Relaxed crystal structures

Mg3Ge2O5(OH)4 (P31m), relaxed in HSE06+D3:
{"group": "P31m", "cell": {"a": 5.383, "c": 7.356}, "sites": [["Mg", "3c", 0.33, 0, 0], ["Ge", "2b", "1/3", "2/3", 0.3906], ["O", "1a", 0, 0, 0.1532], ["O", "2b", "1/3", "2/3", 0.1586], ["O", "3c", 0.5818, 0, 0.4851], ["O", "3c", 0.6647, 0, 0.8723], ["H", "1a", 0, 0, 0.283], ["H", "3c", 0.6573, 0, 0.7419]]}

MgGe(OH)6 (R-3), relaxed in HSE06+D3:
{"group": "R-3", "cell": {"a": 10.532, "c": 12.785}, "sites": [["Mg", "3a", 0, 0, 0], ["Mg", "9e", 0.5, 0, 0], ["Ge", "3b", 0, 0, 0.5], ["Ge", "9d", 0.5, 0, 0.5], ["O", "18f", 0.1691, 0.1489, 0.0956], ["O", "18f", 0.0374, 0.2661, 0.2019], ["O", "18f", 0.1793, 0.5246, 0.0836], ["O", "18f", 0.2755, 0.3903, 0.9583], ["H", "18f", 0.118, 0.1848, 0.1409], ["H", "18f", 0.0816, 0.356, 0.1599], ["H", "18f", 0.2236, 0.4855, 0.0351], ["H", "18f", 0.2365, 0.3032, 0.0029]]}

H2O (Cmc21), relaxed in HSE06+D3:
{"group": "Cmc2_1", "cell": {"a": 4.372, "b": 7.669, "c": 7.152}, "sites": [["O", "4a", 0, 0.6619, 0.0631], ["O", "4a", 0.5, 0.8307, 0.9392], ["H", "4a", 0, 0.6616, 0.2008], ["H", "4a", 0, 0.5391, 0.0228], ["H", "8b", 0.6803, 0.7666, 0.985]]}

MgGeO2(OH)2 (P21), relaxed in HSE06+D3:
{"group": "P2_1", "cell": {"a": 5.932, "b": 4.833, "c": 4.297, "beta": 89.79}, "sites": [["Mg", "2a", 0.8793, 0, 0.7314], ["Ge", "2a", 0.3742, -0.0022, 0.72], ["O", "2a", 0.8493, 0.3634, 1.0021], ["O", "2a", 0.8513, 0.6419, 0.5024], ["O", "2a", 0.3921, 0.3539, 0.9942], ["O", "2a", 0.3908, 0.6581, 0.5122], ["H", "2a", 0.8467, 0.4817, 0.8063], ["H", "2a", 0.3914, 0.4819, 0.8094]]}

MgGeO2(OH)2 (P21), relaxed in HSE06+D3:
{"group": "P2_1", "cell": {"a": 5.929, "b": 4.851, "c": 5.2, "beta": 124.32}, "sites": [["Mg", "2a", 0.7394, 0, 0.7322], ["Ge", "2a", 0.2301, 0.003, 0.7168], ["O", "2a", 0.8555, 0.3753, 0.0072], ["O", "2a", 0.6455, 0.6347, 0.502], ["O", "2a", 0.3837, 0.3427, 0.9886], ["O", "2a", 0.1172, 0.6668, 0.5108], ["H", "2a", 0.7651, 0.4879, 0.8072], ["H", "2a", 0.292, 0.4765, 0.8115]]}

MgGeO2(OH)2 (Pm), relaxed in HSE06+D3:
{"group": "Pm", "cell": {"a": 4.834, "b": 2.93, "c": 4.345, "beta": 87.47}, "sites": [["Mg", "1a", 0, 0, 0.98], ["Ge", "1b", 0.4983, 0.5, 0.5268], ["O", "1a", 0.3695, 0, 0.2571], ["O", "1a", 0.6361, 0, 0.7474], ["O", "1b", 0.8347, 0.5, 0.2784], ["O", "1b", 0.1667, 0.5, 0.7243], ["H", "1a", 0.485, 0, 0.0564], ["H", "1b", 0.9713, 0.5, 0.4496]]}

MgGeO2(OH)2 (P21), relaxed in HSE06+D3:
{"group": "P2_1", "cell": {"a": 4.842, "b": 5.847, "c": 4.322, "beta": 87.38}, "sites": [["Mg", "2a", 0.9858, 0, 0.9903], ["Ge", "2a", 0.4833, 0.2497, 0.5099], ["O", "2a", 0.3643, 0.0004, 0.2433], ["O", "2a", 0.6255, 0.9993, 0.7389], ["O", "2a", 0.8315, 0.2505, 0.2869], ["O", "2a", 0.1612, 0.2495, 0.7308], ["H", "2a", 0.4763, 0.0019, 0.0323], ["H", "2a", 0.9627, 0.2472, 0.4646]]}

MgGeO2(OH)2 (P21), relaxed in r2SCAN+rVV10:
{"group": "P2_1", "cell": {"a": 4.865, "b": 5.88, "c": 4.341, "beta": 87.43}, "sites": [["Mg", "2a", 0.9862, 0, 0.9906], ["Ge", "2a", 0.4833, 0.2497, 0.5097], ["O", "2a", 0.3632, 0.0003, 0.2434], ["O", "2a", 0.6266, 0.9993, 0.7392], ["O", "2a", 0.8311, 0.2506, 0.2857], ["O", "2a", 0.1618, 0.2495, 0.7314], ["H", "2a", 0.4764, 0.0019, 0.032], ["H", "2a", 0.9626, 0.2472, 0.4641]]}

MgGeO2(OH)2 (Cm), relaxed in HSE06+D3:
{"group": "Cm", "cell": {"a": 9.617, "b": 5.876, "c": 4.333, "beta": 87.49}, "sites": [["Mg", "4b", 0.997, 0.2499, 0.99], ["Ge", "2a", 0.2539, 0, 0.5089], ["Ge", "2a", 0.7549, 0, 0.516], ["O", "4b", 0.183, 0.2402, 0.2485], ["O", "4b", 0.3165, 0.243, 0.7423], ["O", "2a", 0.4233, 0, 0.2774], ["O", "2a", 0.0773, 0, 0.7068], ["O", "2a", 0.9117, 0, 0.2677], ["O", "2a", 0.5865, 0, 0.7176], ["H", "4b", 0.2414, 0.245, 0.0467], ["H", "2a", 0.4921, 0, 0.455], ["H", "2a", 0.0116, 0, 0.5242]]}

Ge7O23H18 (R3), relaxed in HSE06+D3:
{"group": "R3", "cell": {"a": 10.906, "c": 13.625}, "sites": [["Ge", "3a", 0, 0, 0.143], ["Ge", "9b", 0.1891, 0.0938, 0.9462], ["Ge", "9b", 0.3355, 0.1679, 0.1593], ["O", "3a", 0, 0, 0.893], ["O", "9b", 0.8474, 0.921, 0.0392], ["O", "9b", 0.1636, 0.0851, 0.2085], ["O", "9b", 0.3344, 0.1698, 0.0324], ["O", "9b", 0.7459, 0.0042, 0.8762], ["O", "9b", 0.7486, 0.7447, 0.8739], ["O", "3a", 0, 0, 0.6723], ["O", "9b", 0.8332, 0.7475, 0.3955], ["O", "9b", 0.8912, 0.7602, 0.5904], ["H", "9b", 0.7844, 0.5913, 0.3882], ["H", "9b", 0.9557, 0.8997, 0.6456], ["H", "9b", 0.9502, 0.716, 0.5896], ["H", "9b", 0.7965, 0.6933, 0.612], ["H", "9b", 0.8729, 0.7818, 0.4603], ["H", "9b", 0.8956, 0.8056, 0.3432]]}

MgGe(OH)6 (P-1), relaxed in HSE06+D3:
{"group": "P-1", "cell": {"a": 7.42, "b": 7.416, "c": 7.344, "alpha": 90.33, "beta": 90.35, "gamma": 89.92}, "sites": [["Mg", "1a", 0, 0, 0], ["Mg", "1e", 0.5, 0.5, 0], ["Mg", "1f", 0.5, 0, 0.5], ["Mg", "1g", 0, 0.5, 0.5], ["Ge", "1b", 0, 0, 0.5], ["Ge", "1c", 0, 0.5, 0], ["Ge", "1d", 0.5, 0, 0], ["Ge", "1h", 0.5, 0.5, 0.5], ["O", "2i", 0.2636, 0.0721, 0.9464], ["O", "2i", 0.2392, 0.431, 0.9345], ["O", "2i", 0.2642, 0.5545, 0.5835], ["O", "2i", 0.2337, 0.9487, 0.5875], ["O", "2i", 0.5584, 0.2345, 0.0842], ["O", "2i", 0.9523, 0.2653, 0.0873], ["O", "2i", 0.0686, 0.2394, 0.4444], ["O", "2i", 0.4293, 0.2638, 0.435], ["O", "2i", 0.0725, 0.9276, 0.264], ["O", "2i", 0.4305, 0.9315, 0.2388], ["O", "2i", 0.433, 0.5737, 0.2639], ["O", "2i", 0.0762, 0.5712, 0.2336], ["H", "2i", 0.2579, 0.2048, 0.9413], ["H", "2i", 0.2434, 0.461, 0.8049], ["H", "2i", 0.2607, 0.6852, 0.5979], ["H", "2i", 0.2402, 0.9946, 0.7124], ["H", "2i", 0.6891, 0.239, 0.0974], ["H", "2i", 0.9962, 0.2597, 0.2132], ["H", "2i", 0.2008, 0.2422, 0.441], ["H", "2i", 0.458, 0.2575, 0.3051], ["H", "2i", 0.2046, 0.9401, 0.2582], ["H", "2i", 0.4398, 0.7991, 0.2421], ["H", "2i", 0.3001, 0.5661, 0.2588], ["H", "2i", 0.0654, 0.704, 0.2409]]}

MgGeO2(OH)2 (Pm), relaxed in HSE06+D3:
{"group": "Pm", "cell": {"a": 4.831, "b": 5.855, "c": 4.345, "beta": 87.37}, "sites": [["Mg", "2c", 0.99, 0.25, 0.99], ["Ge", "1a", 0.4884, 0, 0.5237], ["Ge", "1b", 0.5226, 0.5, 0.5035], ["O", "2c", 0.3632, 0.2488, 0.2512], ["O", "2c", 0.6295, 0.2503, 0.7422], ["O", "1a", 0.8272, 0, 0.2795], ["O", "1a", 0.1579, 0, 0.7255], ["O", "1b", 0.8333, 0.5, 0.2616], ["O", "1b", 0.1661, 0.5, 0.7059], ["H", "2c", 0.4786, 0.2477, 0.0497], ["H", "1a", 0.962, 0, 0.4525], ["H", "1b", 0.0386, 0.5, 0.5263]]}

MgGeO2(OH)2 (Fdd2), relaxed in HSE06+D3:
{"group": "Fdd2", "cell": {"a": 8.474, "b": 9.649, "c": 5.93}, "sites": [["Mg", "8a", 0, 0, 0], ["Ge", "8a", 0, 0, 0.4953], ["O", "16b", 0.1211, 0.1799, 0.9792], ["O", "16b", 0.1234, 0.4187, 0.7639], ["H", "16b", 0.0246, 0.2394, 0.9861]]}
